Relaxed surfaces of Y2Co7 (R-3m)

Miller indices refer to the conventional cell with roughly a = 5.0 Å, c = 36.1 Å. A slab's termination, or an adsorbate's site, needn't be the most stable one. Unless it was free, the lattice is the bulk crystal's, which may come from another functional.

A (0001) slab with H added as an adsorbate (28 Co, 1 H and 8 Y atoms, net moment 38.4 μB), relaxed in RPBE with the first 27 atoms held:
37
Lattice="5.0284 0 0 0 8.7094 0 0 0 27.4334" pbc="T T F"
Co 0 8.707 6.748
Y 2.514 1.567 6.957
Y 0 5.702 7.03
Co 0 1.547 8.451
Co 2.514 5.766 8.545
Co 1.311 7.935 8.458
Co 3.717 7.935 8.458
Co 1.277 3.646 8.552
Co 3.752 3.646 8.552
Co 0 0.012 10.423
Y 2.514 1.45 10.542
Co 0 2.897 10.508
Co 2.514 4.345 10.541
Co 2.514 7.264 10.494
Y 0 5.808 10.562
Co 1.249 7.997 12.434
Co 3.78 7.997 12.434
Co 0 1.452 12.467
Co 1.249 3.616 12.499
Co 3.78 3.616 12.499
Co 2.514 5.806 12.467
Co 0 0.006 14.426
Y 2.514 1.453 14.391
Co 2.514 4.349 14.44
Y 0 5.805 14.371
Co 2.514 7.268 14.393
Co 0 2.892 14.511
Co 1.326 3.676 16.447
Co 2.533 5.827 16.391
Co 1.298 7.962 16.395
Co 3.759 7.956 16.394
Co 0.005 1.345 16.451
Co 3.759 3.658 16.469
Y 0.019 5.841 17.901
Y 2.515 1.41 18.055
Co 0.122 2.821 18.203
H 0.861 2.203 19.521

A (0001) slab with H added as an adsorbate (28 Co, 1 H and 8 Y atoms, net moment 38.6 μB), relaxed in RPBE with the first 27 atoms held:
37
Lattice="5.0284 0 0 0 8.7094 0 0 0 27.4334" pbc="T T F"
Co 0 8.707 6.748
Y 2.514 1.567 6.957
Y 0 5.702 7.03
Co 0 1.547 8.451
Co 2.514 5.766 8.545
Co 1.311 7.935 8.458
Co 3.717 7.935 8.458
Co 1.277 3.646 8.552
Co 3.752 3.646 8.552
Co 0 0.012 10.423
Y 2.514 1.45 10.542
Co 0 2.897 10.508
Co 2.514 4.345 10.541
Co 2.514 7.264 10.494
Y 0 5.808 10.562
Co 1.249 7.997 12.434
Co 3.78 7.997 12.434
Co 0 1.452 12.467
Co 1.249 3.616 12.499
Co 3.78 3.616 12.499
Co 2.514 5.806 12.467
Co 0 0.006 14.426
Y 2.514 1.453 14.391
Co 2.514 4.349 14.44
Y 0 5.805 14.371
Co 2.514 7.268 14.393
Co 0 2.892 14.511
Co 2.514 5.826 16.401
Co 1.263 7.973 16.389
Co 3.766 7.973 16.389
Co 0 1.365 16.467
Co 1.312 3.67 16.469
Co 3.716 3.67 16.469
H 2.514 7.277 17.469
Y 0 5.883 17.883
Y 2.514 1.356 17.958
Co 0 2.903 18.184

A (0001) slab with N added as an adsorbate (28 Co, 1 N and 8 Y atoms, net moment 38.3 μB), relaxed in RPBE with the first 27 atoms held:
37
Lattice="5.0284 0 0 0 8.7094 0 0 0 27.4334" pbc="T T F"
Co 0 8.707 6.748
Y 2.514 1.567 6.957
Y 0 5.702 7.03
Co 0 1.547 8.451
Co 2.514 5.766 8.545
Co 1.311 7.935 8.458
Co 3.717 7.935 8.458
Co 1.277 3.646 8.552
Co 3.752 3.646 8.552
Co 0 0.012 10.423
Y 2.514 1.45 10.542
Co 0 2.897 10.508
Co 2.514 4.345 10.541
Co 2.514 7.264 10.494
Y 0 5.808 10.562
Co 1.249 7.997 12.434
Co 3.78 7.997 12.434
Co 0 1.452 12.467
Co 1.249 3.616 12.499
Co 3.78 3.616 12.499
Co 2.514 5.806 12.467
Co 0 0.006 14.426
Y 2.514 1.453 14.391
Co 2.514 4.349 14.44
Y 0 5.805 14.371
Co 2.514 7.268 14.393
Co 0 2.892 14.511
Co 1.222 7.957 16.374
Co 3.806 7.958 16.372
Co 0 1.363 16.461
Co 3.705 3.649 16.491
Co 1.321 3.65 16.491
Co 2.511 5.796 16.469
N 2.516 7.305 17.62
Y 5.02 5.977 17.923
Y 2.514 1.069 18.006
Co 5.028 2.867 18.201

A (0001) slab (28 Co and 8 Y atoms, net moment 39 μB), relaxed in RPBE with the first 27 atoms held:
36
Lattice="5.0284 0 0 0 8.7094 0 0 0 27.4334" pbc="T T F"
Co 0 8.707 6.748
Y 2.514 1.567 6.957
Y 0 5.702 7.03
Co 0 1.547 8.451
Co 2.514 5.766 8.545
Co 1.311 7.935 8.458
Co 3.717 7.935 8.458
Co 1.277 3.646 8.552
Co 3.752 3.646 8.552
Co 0 0.012 10.423
Y 2.514 1.45 10.542
Co 0 2.897 10.508
Co 2.514 4.345 10.541
Co 2.514 7.264 10.494
Y 0 5.808 10.562
Co 1.249 7.997 12.434
Co 3.78 7.997 12.434
Co 0 1.452 12.467
Co 1.249 3.616 12.499
Co 3.78 3.616 12.499
Co 2.514 5.806 12.467
Co 0 0.006 14.426
Y 2.514 1.453 14.391
Co 2.514 4.349 14.44
Y 0 5.805 14.371
Co 2.514 7.268 14.393
Co 0 2.892 14.511
Co 2.514 5.845 16.386
Co 1.275 7.962 16.384
Co 3.753 7.962 16.384
Co 0 1.351 16.485
Co 1.31 3.676 16.476
Co 3.718 3.676 16.476
Y 0 5.907 17.906
Y 2.514 1.331 17.979
Co 0 2.907 18.186
